Relaxed surfaces of TlGaSe2 (Cc)

Miller indices refer to the conventional cell with roughly a = 10.8 Å, b = 10.8 Å, c = 15.5 Å, beta = 100.2°. A slab's termination, or an adsorbate's site, needn't be the most stable one. Unless it was free, the lattice is the bulk crystal's, which may come from another functional.

A (001) slab (8 Ga, 16 Se and 8 Tl atoms), relaxed in r2SCAN+rVV10 with the first 12 atoms held:
32
Lattice="7.6171 0 0 -0.0142 7.6171 0 0 0 27.7272" pbc="T T F"
Ga 0.52 2.301 11.353
Ga 4.287 2.319 11.469
Tl 2.354 6.284 12.057
Tl 6.241 6.366 12.219
Se 2.367 2.129 12.884
Se 6.246 2.139 12.861
Se 4.269 5.98 14.843
Se 0.518 5.971 14.9
Tl 0.521 2.603 15.519
Tl 4.269 2.504 15.676
Ga 6.176 6.151 16.287
Ga 2.424 6.157 16.382
Se 2.303 2.373 7.18
Se 2.552 6.116 7.232
Tl 6.549 2.386 8.041
Tl 5.725 6.067 7.963
Ga 2.407 0.464 8.594
Ga 2.389 4.213 8.697
Se 0.381 0.351 9.929
Se 4.368 0.395 10.013
Se 0.386 4.327 10.077
Se 4.319 4.335 10.174
Se 6.222 0.555 17.574
Se 2.3 0.564 17.658
Se 6.251 4.23 17.743
Se 2.284 4.2 17.8
Ga 4.294 0.441 19.053
Ga 4.292 4.307 19.159
Tl 0.83 6.231 19.693
Tl 0.013 2.292 19.779
Se 4.45 2.341 20.52
Se 4.182 6.219 20.57

A (010) slab (16 Ga, 32 Se and 16 Tl atoms), relaxed in r2SCAN+rVV10 with the first 32 atoms held:
64
Lattice="10.7823 0 0 2.758 15.2859 0 0 0 26.7048" pbc="T T F"
Tl 10.873 15.128 11.142
Se 2.462 4.85 11.15
Se 5.387 2.005 11.311
Se 10.566 2.027 11.332
Ga 7.998 8.253 11.306
Ga 10.661 10.962 11.357
Tl 8.104 4.185 11.505
Se 5.215 14.452 11.485
Ga 1.237 3.435 12.641
Se 6.484 6.866 12.564
Se 3.986 9.796 12.581
Tl 6.785 11.666 12.623
Ga 3.889 0.705 12.664
Tl 1.38 7.642 12.759
Se 9.378 9.509 12.807
Se 11.885 12.47 12.807
Tl 0.001 -0.001 13.946
Se 7.999 1.866 13.898
Se 10.506 4.827 13.898
Ga 5.268 8.348 14.041
Se 2.607 2.153 14.124
Tl 5.406 4.023 14.082
Ga 2.616 11.078 14.063
Se 7.863 14.509 14.141
Se 3.836 6.809 15.22
Tl 9.483 11.828 15.2
Ga 9.282 3.319 15.348
Ga 6.619 0.61 15.399
Se 6.766 9.648 15.393
Se 11.945 9.67 15.373
Tl 9.494 7.485 15.563
Se 3.841 12.493 15.555
Se 9.198 9.862 7.128
Se 6.316 12.596 7.577
Se 2.509 1.828 8.465
Tl 7.819 14.845 8.511
Ga 7.855 11.189 8.625
Tl 11.014 3.967 8.922
Ga 10.198 8.778 8.873
Se 12.986 14.508 8.902
Tl 3.936 12.06 9.478
Se 9.344 6.812 9.904
Ga 1.076 0.43 9.975
Se 12.114 9.621 9.958
Se 6.549 9.714 10.093
Tl 4.326 7.707 10.225
Ga 3.51 2.913 10.254
Se 9.138 12.471 10.3
Se 7.759 4.828 16.405
Tl 2.947 0.064 16.48
Ga 4.889 10.556 16.451
Se 5.17 2.071 16.612
Se 10.735 1.978 16.746
Ga 2.455 8.073 16.73
Se 10.723 14.455 16.801
Tl 2.557 4.417 17.227
Ga 8.819 1.135 17.832
Se 11.607 6.865 17.802
Tl 12.393 11.61 17.783
Ga 6.476 3.547 18.08
Tl 6.44 7.202 18.193
Se 3.888 9.471 18.239
Se 4.937 4.954 19.128
Se 7.819 2.219 19.577

A (11-1) slab (16 Ga, 32 Se and 16 Tl atoms), relaxed in r2SCAN+rVV10 with the first 26 atoms held:
64
Lattice="7.6171 0 0 1.9378 16.3032 0 0 0 28.6448" pbc="T T F"
Se 0.406 0.803 11.372
Ga 7.976 5.39 11.463
Ga 4.187 10.567 11.565
Tl 7.988 14.513 11.922
Se 6.022 4.105 12.047
Se 2.376 4.217 11.985
Tl 4.258 14.389 12.056
Se 7.792 7.377 12.815
Tl 4.402 6.776 13.042
Tl 8.253 10.527 13.666
Se 4.004 9.948 13.885
Tl 4.154 2.611 14.303
Tl 0.406 2.794 14.342
Se 2.248 13.313 14.532
Se 6.202 13.183 14.608
Ga 7.951 6.62 15.113
Ga 4.186 12 15.156
Se 6.019 5.215 15.505
Se 2.343 5.352 15.471
Se 2.308 0.306 15.664
Se 6.046 0.281 15.663
Ga 6.093 15.114 16.035
Ga 2.325 15.216 15.978
Se 7.775 8.698 16.312
Tl 4.313 7.92 16.595
Tl 8.146 11.978 17.125
Se 2.198 10.647 7.384
Se 6.233 10.6 7.434
Tl 0.415 0.071 7.964
Se 5.98 2.622 8.347
Se 2.371 2.681 8.334
Ga 4.197 9.895 8.278
Ga 7.968 3.836 8.54
Se 4.256 13.998 8.535
Se 8.006 13.988 8.576
Ga 2.333 12.598 8.816
Ga 6.118 12.532 8.889
Se 7.893 6.071 9.132
Tl 4.257 5.25 9.442
Tl 8.09 9.381 9.829
Se 4.103 8.548 10.213
Ga 6.092 2.1 10.726
Ga 2.29 2.168 10.717
Se 2.238 11.908 11.138
Se 6.214 11.797 11.202
Se 4.17 0.847 11.396
Se 3.957 11.211 17.397
Ga 2.209 4.931 17.837
Ga 6.155 4.834 17.881
Se 6.225 14.45 18.346
Se 2.257 14.614 18.322
Se 0.411 3.436 18.416
Se 4.151 3.59 18.5
Tl 6.059 0.894 18.743
Ga 7.963 8.218 18.677
Tl 2.332 0.666 18.846
Ga 4.207 13.17 18.778
Se 2.384 6.982 19.079
Se 6.016 6.832 19.17
Se 7.704 10.243 19.837
Tl 4.717 9.828 20.327
Se 4.101 12.683 21.045
Tl 8.736 12.847 20.956
Tl 4.087 5.423 21.063

A (111) slab (16 Ga, 32 Se and 16 Tl atoms), relaxed in r2SCAN+rVV10 with the first 23 atoms held:
64
Lattice="7.6171 0 0 1.9663 18.0321 0 0 0 27.3142" pbc="T T F"
Se 4.004 0.466 11.256
Tl 6.279 15.113 11.304
Tl 0.636 0.992 11.581
Se 2.124 15.812 11.747
Se 7.974 12.346 11.962
Se 4.328 12.463 12.013
Tl 6.106 9.648 12.157
Tl 2.358 9.728 12.325
Ga 2.311 13.593 12.624
Ga 4.186 0.711 13.657
Tl 4.258 4.624 13.657
Tl 7.988 4.806 13.674
Se 6.202 1.867 14.26
Se 2.248 2.006 14.316
Se 5.972 16.459 14.405
Tl 6.354 13.189 14.686
Tl 2.496 17.169 14.841
Se 7.971 10.285 14.953
Se 4.295 10.395 15.04
Se 2.127 13.735 15.023
Se 2.344 6.825 15.392
Se 6.094 6.869 15.431
Ga 2.286 11.453 15.826
Ga 4.22 4.813 7.784
Se 6.273 5.888 7.812
Se 2.234 6.017 7.806
Tl 7.997 8.819 7.843
Se 4.066 2.494 7.969
Tl 0.537 2.966 8.324
Tl 6.922 17.277 8.259
Se 8.081 14.38 8.487
Se 4.431 14.51 8.634
Se 2.199 17.857 8.689
Se 2.389 10.851 9.057
Se 6.139 10.906 9.106
Ga 2.4 15.558 9.339
Ga 8.111 12.251 9.535
Ga 4.221 12.347 9.569
Ga 6.122 5.974 10.221
Ga 2.352 6.075 10.211
Ga 4.187 2.672 10.383
Se 6.228 3.725 11.11
Se 8.021 7.205 11.078
Se 2.225 3.862 11.16
Se 4.258 7.134 11.212
Ga 4.209 8.245 16.049
Ga 8.037 8.171 16.034
Ga 6.141 1.827 16.64
Ga 2.33 1.95 16.685
Ga 6.177 16.575 16.779
Se 0.385 3.127 17.52
Se 4.273 3.101 17.601
Se 8.198 17.659 17.606
Tl 6.225 11.308 17.725
Se 5.959 14.432 17.748
Se 4.293 17.837 17.752
Tl 3.022 14.892 17.941
Se 2.112 11.769 18.246
Tl 6.152 5.479 18.253
Tl 2.344 5.658 18.277
Se 7.927 8.284 18.5
Se 4.323 8.371 18.516
Ga 2.297 9.494 18.53
Tl 4.399 0.771 19.754
